Relaxed structures from a DFT study of an O vacancy holding one H in amorphous In-Zn oxide (In:Zn = 1:2)

They can include metastable forms and reference structures, such as a clean host or a free molecule. Learned potentials proposed many of the starting structures, and made any amorphous part.

A periodic cell (HIn24O83Zn48, charge +1), relaxed in r2SCAN:
156
Lattice="12.5277 0 0 0 12.5277 0 0 0 12.5277" pbc="T T T"
Zn 10.613 7.627 0.039
Zn 10.33 2.436 0.091
In 5.4 1.121 0.227
O 10.905 11.892 0.171
O 1.91 6.621 0.317
O 5.6 3.284 0.454
Zn 4.615 7.839 0.51
O 9.033 6.666 0.639
O 6.585 8.553 0.6
O 1.442 0.164 0.782
O 7.422 1.169 0.805
O 9.076 3.684 0.815
O 11.407 9.077 0.983
In 2.788 2.711 1.185
O 8.315 11.054 1.189
Zn 5.03 5.058 1.322
Zn 12.188 0.252 1.427
O 11.101 1.783 1.836
In 7.329 3.241 1.792
In 0.902 9.532 1.8
O 3.014 10.304 1.806
Zn 10.278 10.513 1.829
Zn 2.937 12.172 1.84
O 0.049 5.206 1.928
O 4.088 1.14 2.066
Zn 12.229 3.309 2.058
O 6.718 5.294 2.246
O 3.46 4.458 2.295
O 4.189 7.324 2.336
In 2.116 6.171 2.359
In 8.058 0.207 2.549
Zn 8.402 6.233 2.457
Zn 7.375 9.195 2.46
O 1.339 2.297 2.584
O 12.217 11.092 2.574
H 6.009 10.032 2.876
O 1.758 8.155 3.12
Zn 3.621 8.998 3.223
O 9.221 9.513 3.178
O 8.518 2.218 3.321
Zn 5.641 6.645 3.414
O 5.952 3.084 3.638
O 7.221 7.63 3.641
O 9.8 12.249 3.61
O 6.356 12.471 3.579
O 9.752 6.007 3.778
Zn 4.386 4.191 4.035
In 11.832 5.603 3.961
Zn 10.122 8.038 3.956
In 4.915 1.333 4.064
In 10.466 1.753 4.103
O 11.786 3.419 4.144
O 1.545 5.256 4.325
O 11.901 7.649 4.432
In 1.36 3.092 4.463
Zn 5.774 10.872 4.467
In 12.018 11.388 4.58
Zn 9.056 10.81 4.7
O 3.425 2.707 5.002
O 4.525 5.898 4.994
Zn 1.004 8.434 4.965
O 4.277 9.619 4.957
O 1.231 10.378 5.006
In 7.623 2.967 5.056
Zn 7.449 8.587 5.3
O 11.692 0.648 5.538
O 4.458 12.373 5.459
O 7.501 4.968 5.592
O 9.212 7.954 5.738
O 7.387 10.562 5.668
Zn 2.62 5.879 5.835
O 9.587 2.753 5.931
O 10.604 10.516 5.896
In 2.87 11.18 5.864
In 9.292 5.896 6
O 11.294 5.34 6.115
O 6.466 1.841 6.325
O 0.888 2.753 6.502
Zn 11.492 3.441 6.516
In 5.953 5.965 6.511
O 1.532 7.353 6.552
O 6.39 7.977 6.808
Zn 4.652 8.854 6.809
Zn 10.142 8.984 7.016
Zn 5.248 0.485 7.126
In 2.915 2.675 7.096
Zn 10.858 12.105 7.07
Zn 12.362 6.572 7.158
O 2.327 0.32 7.427
O 2.942 4.786 7.425
O 3.188 9.937 7.51
Zn 9.3 2.005 7.736
In 7.69 11.241 7.694
O 9.202 0.083 7.855
Zn 6.282 3.003 7.889
O 8.812 6.374 8.105
O 11.433 8.092 8.143
O 12.511 11.6 8.101
In 0.497 1.252 8.168
O 4.557 2.036 8.177
O 6.026 4.906 8.239
Zn 2.306 8.032 8.214
O 11.238 2.415 8.293
O 4.199 7.46 8.28
O 8.727 9.567 8.294
Zn 7.625 7.916 8.446
O 5.801 11.648 8.366
O 12.202 5.312 8.747
Zn 4.173 5.538 8.829
In 2.045 11.134 8.783
O 7.975 2.883 8.888
Zn 1.519 4.851 8.922
Zn 12.027 9.796 8.896
O 1.881 2.825 9.237
Zn 8.064 4.891 9.185
O 1.304 9.191 9.433
In 10.707 6.733 9.631
Zn 11.218 3.748 9.715
O 2.298 6.36 9.942
Zn 4.763 8.146 9.996
In 3.904 2.325 10.114
O 6.637 8.318 10.089
O 9.831 4.942 10.236
Zn 9.2 9.899 10.187
Zn 5.189 12.001 10.158
O 4.246 4.309 10.335
O 11.011 10.663 10.283
O 0.393 0.846 10.396
Zn 7.816 1.632 10.375
O 3.155 11.695 10.41
O 5.91 1.308 10.633
Zn 11.139 0.1 10.697
O 9.472 8.076 10.857
O 7.962 11.249 10.854
Zn 0.867 2.705 11.037
O 7.412 5.369 11.016
O 9.578 1.297 11.124
In 1.487 7.924 11.215
Zn 5.815 4.51 11.415
O 12.042 6.881 11.395
Zn 1.913 0.215 11.503
O 3.724 8.671 11.494
Zn 3.041 5.419 11.611
O 11.749 3.525 11.652
In 7.595 7.337 11.685
O 3.391 1.572 11.95
Zn 9.148 4.96 12.02
Zn 11.851 10.28 11.977
O 1.849 3.904 12.232
O 4.839 6.089 12.239
O 1.223 9.812 12.231
Zn 3.253 10.428 12.157
O 5.075 11.526 12.19
In 6.8 10.434 12.339
Zn 8.961 12.324 12.262
Zn 0.227 5.278 12.444

A periodic cell (HIn24O83Zn48, charge +1), relaxed in HSE06:
156
Lattice="12.5277 0 0 0 12.5277 0 0 0 12.5277" pbc="T T T"
Zn 10.33 2.452 0.09
Zn 10.606 7.64 0.055
In 5.387 1.137 0.206
O 10.894 11.871 0.203
O 1.897 6.622 0.328
O 5.614 3.285 0.445
Zn 4.63 7.825 0.517
O 9.019 6.679 0.636
O 6.592 8.559 0.573
O 1.435 0.202 0.757
O 7.382 1.159 0.827
O 9.034 3.672 0.776
O 11.409 9.081 1.008
In 2.778 2.713 1.183
O 8.282 11.055 1.216
Zn 5.033 5.029 1.333
Zn 12.187 0.25 1.427
O 11.112 1.796 1.83
In 7.323 3.225 1.791
In 0.901 9.526 1.794
O 2.997 10.315 1.801
Zn 2.903 12.182 1.822
O 0.054 5.21 1.949
Zn 10.29 10.542 1.855
O 4.074 1.142 2.041
Zn 12.252 3.307 2.078
O 3.454 4.452 2.3
O 6.711 5.262 2.277
O 4.18 7.331 2.348
In 2.118 6.169 2.36
Zn 7.405 9.191 2.445
Zn 8.392 6.222 2.46
In 8.019 0.205 2.558
O 1.361 2.301 2.602
O 12.259 11.098 2.593
H 6.022 10.033 2.861
O 1.741 8.153 3.111
Zn 3.608 9.011 3.216
O 9.249 9.5 3.178
O 8.509 2.211 3.313
Zn 5.637 6.648 3.411
O 7.222 7.63 3.623
O 9.779 12.247 3.564
O 6.331 12.478 3.593
O 5.943 3.049 3.659
O 9.77 6.011 3.765
In 4.871 1.321 4.025
Zn 4.384 4.175 4.041
In 11.837 5.59 3.973
Zn 10.148 8.027 3.965
In 10.462 1.737 4.071
O 11.791 3.406 4.148
O 1.553 5.248 4.326
In 1.363 3.095 4.472
O 11.91 7.615 4.496
Zn 5.781 10.87 4.473
In 12.059 11.375 4.591
Zn 9.089 10.805 4.685
O 3.416 2.7 5.009
O 4.547 5.879 5.002
Zn 1.016 8.428 4.972
O 4.275 9.631 4.958
O 1.255 10.377 5.033
In 7.624 2.93 5.055
Zn 7.455 8.582 5.287
O 11.684 0.633 5.487
O 4.428 12.408 5.458
O 7.543 4.931 5.575
O 9.211 7.946 5.732
O 7.409 10.561 5.65
Zn 2.627 5.874 5.84
O 9.593 2.699 5.906
O 10.631 10.512 5.883
In 2.891 11.177 5.883
In 9.303 5.896 5.987
O 11.283 5.311 6.116
O 6.549 1.821 6.387
O 0.895 2.721 6.498
Zn 11.482 3.398 6.487
In 6.01 5.938 6.472
O 1.537 7.342 6.565
O 6.376 7.95 6.773
Zn 4.634 8.824 6.804
Zn 10.126 8.985 7.013
Zn 10.874 12.114 7.047
Zn 5.257 0.508 7.114
In 2.906 2.673 7.096
Zn 12.336 6.582 7.138
O 2.922 4.773 7.427
O 2.319 0.314 7.457
O 3.195 9.945 7.519
Zn 9.292 1.992 7.725
In 7.696 11.253 7.66
O 9.213 0.068 7.839
Zn 6.299 2.999 7.915
O 8.786 6.368 8.068
O 12.508 11.62 8.122
In 0.509 1.262 8.206
O 4.544 2.053 8.172
O 6.02 4.904 8.199
Zn 2.294 8.012 8.239
O 11.418 8.104 8.151
O 11.246 2.412 8.293
O 4.19 7.466 8.294
O 8.707 9.579 8.28
Zn 7.614 7.915 8.418
O 5.829 11.671 8.353
O 12.201 5.341 8.751
Zn 4.189 5.532 8.789
In 2.044 11.127 8.78
O 8 2.894 8.908
Zn 1.515 4.866 8.92
Zn 12.03 9.806 8.912
O 1.879 2.831 9.248
Zn 8.079 4.909 9.185
O 1.304 9.198 9.444
Zn 11.208 3.776 9.696
In 10.737 6.752 9.652
O 2.279 6.376 9.953
Zn 4.769 8.154 10.001
In 3.904 2.359 10.104
O 6.642 8.304 10.07
Zn 5.193 12.017 10.144
O 9.835 4.984 10.236
Zn 9.186 9.906 10.171
O 4.252 4.331 10.319
O 11.004 10.665 10.298
O 0.382 0.862 10.409
Zn 7.822 1.648 10.39
O 3.147 11.681 10.408
O 5.904 1.323 10.626
Zn 11.133 0.097 10.698
O 9.485 8.087 10.854
O 7.95 11.222 10.894
Zn 0.858 2.721 11.049
O 7.402 5.404 11.004
O 9.572 1.275 11.15
In 1.487 7.923 11.228
Zn 5.812 4.538 11.418
O 12.043 6.901 11.412
Zn 1.923 0.235 11.481
O 3.727 8.661 11.504
O 11.743 3.547 11.642
Zn 3.034 5.427 11.606
In 7.617 7.366 11.661
O 3.393 1.598 11.929
Zn 9.124 4.982 12.017
Zn 11.839 10.273 11.992
Zn 3.249 10.417 12.142
O 1.851 3.905 12.246
O 1.213 9.798 12.238
O 5.068 11.543 12.184
O 4.817 6.07 12.268
Zn 8.963 12.294 12.274
In 6.775 10.46 12.379
Zn 0.229 5.288 12.459

A periodic cell (HIn24O83Zn48, charge +1), relaxed in r2SCAN:
156
Lattice="12.5277 0 0 0 12.5277 0 0 0 12.5277" pbc="T T T"
In 5.329 1.036 0.167
Zn 10.262 2.485 0.165
O 1.996 6.671 0.289
O 10.848 11.803 0.305
Zn 4.606 7.749 0.409
O 5.569 3.249 0.5
O 6.62 8.47 0.524
O 9.161 6.628 0.559
O 1.486 12.303 0.77
O 7.33 1.103 0.872
O 8.998 3.813 1.001
O 11.499 9.079 0.975
In 2.873 2.718 1.193
O 7.916 10.922 1.179
Zn 5.113 5.14 1.368
Zn 12.313 0.262 1.489
In 0.979 9.483 1.74
O 11.142 1.783 1.753
O 0.028 5.252 1.848
O 3.131 10.183 1.759
In 7.184 3.112 1.859
O 4.07 1.039 1.98
Zn 12.322 3.342 1.965
Zn 10.506 10.598 1.954
Zn 7.724 9.115 2.087
Zn 8.763 5.592 2.168
O 4.308 7.154 2.234
O 3.522 4.435 2.253
In 2.111 6.101 2.326
Zn 2.734 12.079 2.271
O 1.323 2.175 2.444
O 6.8 5.299 2.397
In 7.835 0.056 2.604
O 12.364 11.045 2.689
O 1.829 8.123 3.095
Zn 3.71 8.798 3.055
O 9.363 9.488 3.099
O 8.374 2.108 3.344
Zn 5.829 6.736 3.428
O 9.713 12.214 3.454
O 6.706 8.486 3.626
O 6.102 12.159 3.604
O 9.737 5.943 3.741
O 5.837 2.902 3.793
Zn 10.152 7.919 3.784
In 10.418 1.75 3.892
In 4.673 1.152 3.993
O 11.742 3.433 3.976
In 11.916 5.528 3.968
Zn 4.251 4.121 4.052
O 1.566 5.236 4.232
O 11.918 7.576 4.264
Zn 5.985 10.415 4.294
In 1.071 2.469 4.493
Zn 9.183 10.785 4.656
In 12.228 11.394 4.732
O 12.135 0.878 4.83
O 4.394 9.451 4.772
O 3.229 2.617 4.911
O 4.593 5.873 4.928
Zn 0.981 8.324 4.895
In 2.941 11 5.016
In 7.583 2.962 5.099
Zn 7.581 8.58 5.344
O 1.092 10.145 5.499
O 9.333 7.967 5.647
O 7.512 10.585 5.64
O 7.477 4.979 5.653
Zn 2.588 5.798 5.743
O 4.272 0.118 5.842
O 9.632 2.679 5.844
In 9.291 5.9 5.979
O 10.639 10.694 5.97
O 11.276 5.354 6.116
H 3.44 0.433 6.345
Zn 11.392 3.451 6.548
In 5.871 5.992 6.545
O 1.537 7.284 6.496
O 0.764 2.893 6.555
O 6.939 1.83 6.694
O 6.472 7.997 6.816
Zn 4.793 8.975 6.767
In 2.861 2.784 7.027
Zn 10.269 8.99 6.956
O 3.3 10.113 7.106
Zn 5.534 0.622 7.245
Zn 12.402 6.546 7.162
O 2.247 0.685 7.298
O 2.986 4.841 7.406
Zn 10.822 11.891 7.522
Zn 9.117 1.995 7.648
In 7.74 11.21 7.664
Zn 2.385 8.323 7.86
O 9.192 0.087 8.007
O 4.582 2.162 8.091
Zn 6.293 3.125 8.106
O 8.871 6.437 8.091
O 11.556 8.182 8.143
O 0.081 11.751 8.095
O 4.204 7.548 8.188
In 0.47 1.418 8.307
O 11.125 2.421 8.331
O 6.044 5.053 8.332
O 8.846 9.573 8.257
O 5.854 11.586 8.329
In 2.244 11.349 8.361
Zn 7.691 7.965 8.464
O 12.209 5.34 8.751
Zn 1.522 4.884 8.931
Zn 4.131 5.567 8.909
O 8.031 2.955 9.022
Zn 12.271 9.85 8.956
Zn 8.105 4.963 9.191
O 1.785 2.903 9.294
O 1.586 9.369 9.286
In 10.773 6.8 9.597
Zn 11.182 3.769 9.715
Zn 4.797 8.181 9.881
In 3.765 2.17 10.02
O 2.428 6.281 9.973
Zn 5.148 12.035 10.046
O 3.153 12.315 9.966
O 6.682 8.417 10.128
O 9.856 5.037 10.219
Zn 9.333 9.925 10.158
O 4.244 4.157 10.313
O 11.128 10.726 10.266
Zn 7.837 1.61 10.417
O 0.341 0.911 10.551
O 5.925 1.284 10.614
O 9.512 8.101 10.837
O 8.062 11.226 10.84
Zn 11.113 0.156 10.858
O 7.422 5.288 11.055
In 1.645 7.933 11.089
Zn 0.803 2.733 11.16
O 9.517 1.259 11.314
O 12.147 6.968 11.308
Zn 5.801 4.389 11.391
O 3.819 8.701 11.422
Zn 1.96 0.138 11.512
Zn 3.075 5.316 11.636
In 7.662 7.26 11.644
O 11.649 3.599 11.685
O 3.342 1.589 11.966
Zn 9.204 4.869 11.973
In 6.688 10.262 12.006
Zn 11.928 10.305 11.987
O 4.981 11.437 11.975
O 1.297 9.76 12.137
O 4.886 6.002 12.184
O 1.798 3.925 12.301
Zn 3.286 10.363 12.332
Zn 0.26 5.382 12.409
Zn 8.891 12.199 12.39
Zn 10.711 7.656 12.521

A periodic cell (HIn24O83Zn48, charge +1), relaxed in HSE06:
156
Lattice="12.5277 0 0 0 12.5277 0 0 0 12.5277" pbc="T T T"
In 5.327 1.068 0.168
Zn 10.279 2.508 0.165
O 1.979 6.656 0.289
O 10.849 11.806 0.308
Zn 4.633 7.737 0.41
O 5.613 3.258 0.491
O 6.639 8.486 0.501
O 9.146 6.653 0.552
O 1.488 12.31 0.767
O 7.317 1.091 0.89
O 8.99 3.823 0.976
O 11.502 9.082 0.969
In 2.858 2.712 1.202
O 7.925 10.928 1.239
Zn 5.116 5.107 1.377
Zn 12.305 0.258 1.482
In 0.98 9.513 1.717
O 11.148 1.796 1.76
O 3.119 10.191 1.753
In 7.2 3.114 1.853
O 0.031 5.248 1.873
Zn 10.501 10.589 1.945
O 4.077 1.062 1.973
Zn 12.344 3.338 2.007
Zn 7.746 9.095 2.1
Zn 8.77 5.592 2.159
O 4.288 7.167 2.24
O 3.516 4.423 2.251
In 2.117 6.109 2.317
Zn 2.733 12.093 2.275
O 6.803 5.291 2.405
O 1.335 2.159 2.465
In 7.813 0.073 2.629
O 12.355 11.039 2.681
O 1.78 8.134 3.059
Zn 3.67 8.807 3.051
O 9.392 9.461 3.105
O 8.379 2.123 3.333
Zn 5.811 6.738 3.412
O 9.682 12.225 3.457
O 6.69 8.494 3.613
O 6.088 12.168 3.613
O 9.774 5.934 3.72
O 5.834 2.88 3.804
Zn 10.193 7.904 3.808
In 10.419 1.739 3.885
In 4.657 1.149 3.99
O 11.774 3.405 4.01
Zn 4.24 4.102 4.05
In 11.945 5.507 3.992
O 1.589 5.308 4.222
Zn 5.969 10.418 4.293
O 11.905 7.526 4.441
In 1.068 2.371 4.511
Zn 9.195 10.772 4.643
In 12.237 11.359 4.715
O 12.119 0.833 4.816
O 4.37 9.458 4.766
O 3.211 2.605 4.92
O 4.613 5.848 4.934
Zn 1.01 8.309 4.891
In 2.941 11.021 5.023
In 7.587 2.938 5.092
Zn 7.562 8.58 5.333
O 1.108 10.14 5.469
O 7.522 4.95 5.626
O 9.303 7.952 5.638
O 7.514 10.582 5.623
O 9.632 2.622 5.824
Zn 2.603 5.809 5.756
O 4.281 0.14 5.854
In 9.311 5.896 5.958
O 10.653 10.674 5.95
O 11.265 5.307 6.123
H 3.454 0.442 6.35
Zn 11.393 3.405 6.526
In 5.931 5.958 6.503
O 1.548 7.284 6.516
O 0.767 2.842 6.551
O 6.936 1.847 6.695
Zn 4.746 8.933 6.746
O 6.444 7.967 6.78
Zn 10.247 8.973 6.946
In 2.854 2.774 7.031
Zn 12.377 6.56 7.125
O 3.294 10.136 7.111
Zn 5.532 0.638 7.26
O 2.251 0.689 7.336
O 2.963 4.821 7.407
Zn 10.834 11.895 7.475
Zn 9.11 1.979 7.643
In 7.743 11.207 7.633
Zn 2.369 8.332 7.884
O 9.196 0.068 7.973
O 8.856 6.419 8.049
O 4.569 2.171 8.108
Zn 6.29 3.128 8.109
O 11.537 8.186 8.142
O 0.08 11.76 8.103
O 4.186 7.572 8.206
O 8.824 9.575 8.241
In 0.479 1.418 8.329
O 11.136 2.412 8.332
O 6.028 5.05 8.291
O 5.899 11.623 8.349
Zn 7.68 7.947 8.422
In 2.243 11.351 8.374
O 12.211 5.363 8.743
Zn 1.519 4.897 8.924
Zn 4.127 5.578 8.877
O 8.034 2.959 9.017
Zn 12.265 9.856 8.957
Zn 8.115 4.971 9.18
O 1.781 2.909 9.31
O 1.574 9.379 9.3
In 10.8 6.805 9.604
Zn 11.179 3.793 9.692
Zn 4.809 8.205 9.889
In 3.761 2.204 10.028
O 2.421 6.288 9.981
O 3.155 12.288 9.982
O 6.693 8.374 10.083
Zn 9.313 9.927 10.142
Zn 5.151 12.059 10.057
O 9.859 5.062 10.21
O 4.254 4.177 10.3
O 11.115 10.728 10.266
Zn 7.839 1.634 10.426
O 0.332 0.919 10.554
O 5.926 1.303 10.63
Zn 11.103 0.155 10.847
O 9.532 8.104 10.821
O 8.066 11.202 10.904
O 7.419 5.332 11.034
In 1.65 7.926 11.103
Zn 0.795 2.748 11.159
O 9.516 1.268 11.324
O 12.152 6.972 11.313
Zn 5.806 4.422 11.386
O 3.822 8.694 11.436
Zn 1.955 0.164 11.507
Zn 3.069 5.313 11.63
In 7.684 7.301 11.609
O 11.649 3.617 11.67
O 3.348 1.61 11.961
Zn 9.18 4.905 11.961
Zn 11.919 10.303 11.98
O 4.987 11.459 11.996
O 1.292 9.752 12.132
In 6.691 10.325 12.105
O 4.867 5.983 12.213
O 1.801 3.914 12.319
Zn 3.293 10.356 12.332
Zn 0.263 5.379 12.426
Zn 8.902 12.216 12.412
Zn 10.712 7.661 12.513
